Relaxed surfaces of Nb10VTiB24 (P-6m2)

Miller indices refer to the conventional cell with roughly a = 5.3 Å, c = 26.4 Å. A slab's termination, or an adsorbate's site, needn't be the most stable one. Unless it was free, the lattice is the bulk crystal's, which may come from another functional.

A (0001) slab (96 B, 40 Nb, 4 Ti and 4 V atoms), relaxed in r2SCAN with the first 90 atoms held:
144
Lattice="5.3463 0 0 0 9.2608 0 0 0 39.5002" pbc="T T F"
Nb 0 0 12.404
Nb 2.673 1.543 12.386
Nb 0 3.087 12.39
Nb 2.673 4.63 12.404
Nb 0 6.174 12.386
Nb 2.673 7.718 12.39
B 1.785 0.001 14.063
B 3.561 0.001 14.063
B 0.893 1.546 14.064
B 4.453 1.546 14.064
B 1.781 3.084 14.064
B 3.565 3.084 14.064
B 0.888 4.631 14.063
B 4.458 4.631 14.063
B 1.78 6.176 14.064
B 3.566 6.176 14.064
B 0.892 7.714 14.064
B 4.455 7.714 14.064
Nb 0 0 15.696
Nb 2.673 1.543 15.739
Nb 0 3.087 15.734
Nb 2.673 4.63 15.696
Nb 0 6.174 15.739
Nb 2.673 7.718 15.734
B 0.878 1.538 17.408
B 4.468 1.538 17.408
B 1.78 3.101 17.407
B 3.566 3.101 17.407
B 0.902 4.622 17.407
B 4.444 4.622 17.407
B 1.795 6.168 17.408
B 3.551 6.168 17.408
B 0.893 7.732 17.407
B 4.454 7.732 17.407
B 1.771 9.252 17.407
B 3.576 9.252 17.407
V 0 -0.001 19.01
Nb 2.673 1.545 18.985
Ti 0 3.085 18.989
V 2.673 4.63 19.01
Nb 0 6.176 18.985
Ti 2.673 7.715 18.989
B 0.88 1.541 20.576
B 4.466 1.541 20.576
B 1.779 3.097 20.576
B 3.567 3.097 20.576
B 0.898 4.623 20.576
B 4.448 4.623 20.576
B 1.793 6.171 20.576
B 3.553 6.171 20.576
B 0.894 7.728 20.576
B 4.452 7.728 20.576
B 1.775 9.253 20.576
B 3.571 9.253 20.576
Nb 0 0 22.248
Nb 2.673 1.543 22.248
Nb 0 3.087 22.248
Nb 2.673 4.63 22.248
Nb 0 6.174 22.248
Nb 2.673 7.717 22.248
B 0.88 1.541 23.92
B 4.466 1.541 23.92
B 1.779 3.097 23.92
B 3.567 3.097 23.92
B 0.898 4.623 23.92
B 4.448 4.623 23.92
B 1.793 6.171 23.92
B 3.553 6.171 23.92
B 0.894 7.728 23.92
B 4.452 7.728 23.92
B 1.775 9.253 23.92
B 3.571 9.253 23.92
V 0 -0.001 25.486
Nb 2.673 1.545 25.511
Ti 0 3.085 25.507
V 2.673 4.63 25.486
Nb 0 6.176 25.511
Ti 2.673 7.715 25.507
B 0.878 1.538 27.089
B 4.468 1.538 27.089
B 1.78 3.101 27.089
B 3.566 3.101 27.089
B 0.902 4.622 27.089
B 4.444 4.622 27.089
B 1.795 6.168 27.089
B 3.551 6.168 27.089
B 0.893 7.732 27.089
B 4.454 7.732 27.089
B 1.771 9.252 27.089
B 3.576 9.252 27.089
B 1.781 0 7.442
B 3.565 0 7.442
B 0.891 1.543 7.442
B 4.455 1.543 7.442
B 1.782 3.087 7.442
B 3.564 3.087 7.442
B 0.892 4.63 7.442
B 4.454 4.63 7.442
B 1.782 6.173 7.442
B 3.564 6.173 7.442
B 0.891 7.718 7.442
B 4.455 7.718 7.442
Nb 0 0 9.108
Nb 2.673 1.543 9.106
Nb 0 3.087 9.106
Nb 2.673 4.63 9.108
Nb 0 6.174 9.106
Nb 2.673 7.717 9.106
B 1.782 0 10.727
B 3.564 0 10.727
B 0.89 1.543 10.727
B 4.456 1.543 10.727
B 1.782 3.087 10.727
B 3.564 3.087 10.727
B 0.891 4.63 10.727
B 4.455 4.63 10.727
B 1.783 6.174 10.727
B 3.564 6.174 10.727
B 0.891 7.718 10.727
B 4.455 7.718 10.727
Nb 0 0 28.786
Nb 2.673 1.543 28.759
Nb 0 3.087 28.761
Nb 2.673 4.63 28.786
Nb 0 6.174 28.759
Nb 2.673 7.718 28.761
B 1.783 0 30.445
B 3.563 0 30.445
B 0.892 1.544 30.445
B 4.455 1.544 30.445
B 1.782 3.086 30.445
B 3.564 3.086 30.445
B 0.89 4.631 30.445
B 4.456 4.631 30.445
B 1.781 6.175 30.445
B 3.565 6.175 30.445
B 0.891 7.716 30.445
B 4.455 7.716 30.445
Nb 0 0 31.942
Nb 2.673 1.544 31.943
Nb 0 3.087 31.94
Nb 2.673 4.631 31.942
Nb 0 6.174 31.943
Nb 2.673 7.717 31.94

A (0001) slab (96 B, 40 Nb, 4 Ti and 4 V atoms), relaxed in r2SCAN with the first 90 atoms held:
144
Lattice="5.3463 0 0 0 9.2608 0 0 0 39.4921" pbc="T T F"
B 1.785 0.001 12.395
B 3.561 0.001 12.395
B 0.893 1.546 12.396
B 4.453 1.546 12.396
B 1.781 3.084 12.395
B 3.565 3.084 12.395
B 0.888 4.631 12.395
B 4.458 4.631 12.395
B 1.78 6.176 12.396
B 3.566 6.176 12.396
B 0.892 7.714 12.395
B 4.455 7.714 12.395
Nb 0 0 14.028
Nb 2.673 4.63 14.028
Nb 2.673 1.543 14.071
Nb 0 3.087 14.065
Nb 0 6.174 14.071
Nb 2.673 7.718 14.065
B 0.878 1.538 15.739
B 4.468 1.538 15.739
B 1.78 3.101 15.739
B 3.566 3.101 15.739
B 0.902 4.622 15.739
B 4.444 4.622 15.739
B 1.795 6.168 15.739
B 3.551 6.168 15.739
B 0.893 7.732 15.739
B 4.454 7.732 15.739
B 1.771 9.252 15.739
B 3.576 9.252 15.739
V 0 -0.001 17.342
Nb 2.673 1.545 17.317
Ti 0 3.085 17.321
V 2.673 4.63 17.342
Nb 0 6.176 17.317
Ti 2.673 7.715 17.321
B 0.88 1.541 18.908
B 4.466 1.541 18.908
B 1.779 3.097 18.908
B 3.567 3.097 18.908
B 0.898 4.623 18.908
B 4.448 4.623 18.908
B 1.793 6.171 18.908
B 3.553 6.171 18.908
B 0.894 7.728 18.908
B 4.452 7.728 18.908
B 1.775 9.253 18.908
B 3.571 9.253 18.908
Nb 0 0 20.58
Nb 2.673 1.543 20.58
Nb 0 3.087 20.58
Nb 2.673 4.63 20.58
Nb 0 6.174 20.58
Nb 2.673 7.717 20.58
B 0.88 1.541 22.252
B 4.466 1.541 22.252
B 1.779 3.097 22.252
B 3.567 3.097 22.252
B 0.898 4.623 22.252
B 4.448 4.623 22.252
B 1.793 6.171 22.252
B 3.553 6.171 22.252
B 0.894 7.728 22.252
B 4.452 7.728 22.252
B 1.775 9.253 22.252
B 3.571 9.253 22.252
V 0 -0.001 23.818
Nb 2.673 1.545 23.843
Ti 0 3.085 23.839
V 2.673 4.63 23.818
Nb 0 6.176 23.843
Ti 2.673 7.715 23.839
B 0.878 1.538 25.42
B 4.468 1.538 25.42
B 1.78 3.101 25.421
B 3.566 3.101 25.421
B 0.902 4.622 25.421
B 4.444 4.622 25.421
B 1.795 6.168 25.42
B 3.551 6.168 25.42
B 0.893 7.732 25.421
B 4.454 7.732 25.421
B 1.771 9.252 25.421
B 3.576 9.252 25.421
Nb 0 0 27.132
Nb 2.673 1.543 27.089
Nb 0 3.087 27.094
Nb 2.673 4.63 27.132
Nb 0 6.174 27.089
Nb 2.673 7.718 27.094
Nb 0 0 7.549
Nb 2.673 4.63 7.549
Nb 2.673 1.544 7.552
Nb 0 3.087 7.552
Nb 0 6.174 7.552
Nb 2.673 7.717 7.552
B 1.782 0 9.045
B 3.564 0 9.045
B 0.89 1.544 9.045
B 4.456 1.544 9.045
B 1.782 3.087 9.045
B 3.564 3.087 9.045
B 0.891 4.63 9.045
B 4.455 4.63 9.045
B 1.783 6.174 9.045
B 3.563 6.174 9.045
B 0.891 7.718 9.045
B 4.455 7.718 9.045
Nb 0 0 10.73
Nb 2.673 1.544 10.724
Nb 0 3.087 10.727
Nb 2.673 4.63 10.73
Nb 0 6.174 10.724
Nb 2.673 7.717 10.727
B 1.784 0.001 28.766
B 3.562 0.001 28.766
B 0.893 1.545 28.765
B 4.453 1.545 28.765
B 1.781 3.085 28.766
B 3.565 3.085 28.766
B 0.889 4.631 28.766
B 4.457 4.631 28.766
B 1.78 6.176 28.765
B 3.566 6.176 28.765
B 0.892 7.715 28.766
B 4.455 7.715 28.766
Nb 0 0 30.387
Nb 2.673 1.544 30.395
Nb 0 3.087 30.393
Nb 2.673 4.63 30.387
Nb 0 6.174 30.395
Nb 2.673 7.717 30.393
B 1.78 0 32.053
B 3.566 0 32.053
B 0.89 1.542 32.054
B 4.456 1.542 32.054
B 1.783 3.089 32.054
B 3.564 3.089 32.054
B 0.893 4.631 32.053
B 4.453 4.631 32.053
B 1.783 6.173 32.054
B 3.563 6.173 32.054
B 0.891 7.719 32.054
B 4.456 7.719 32.054
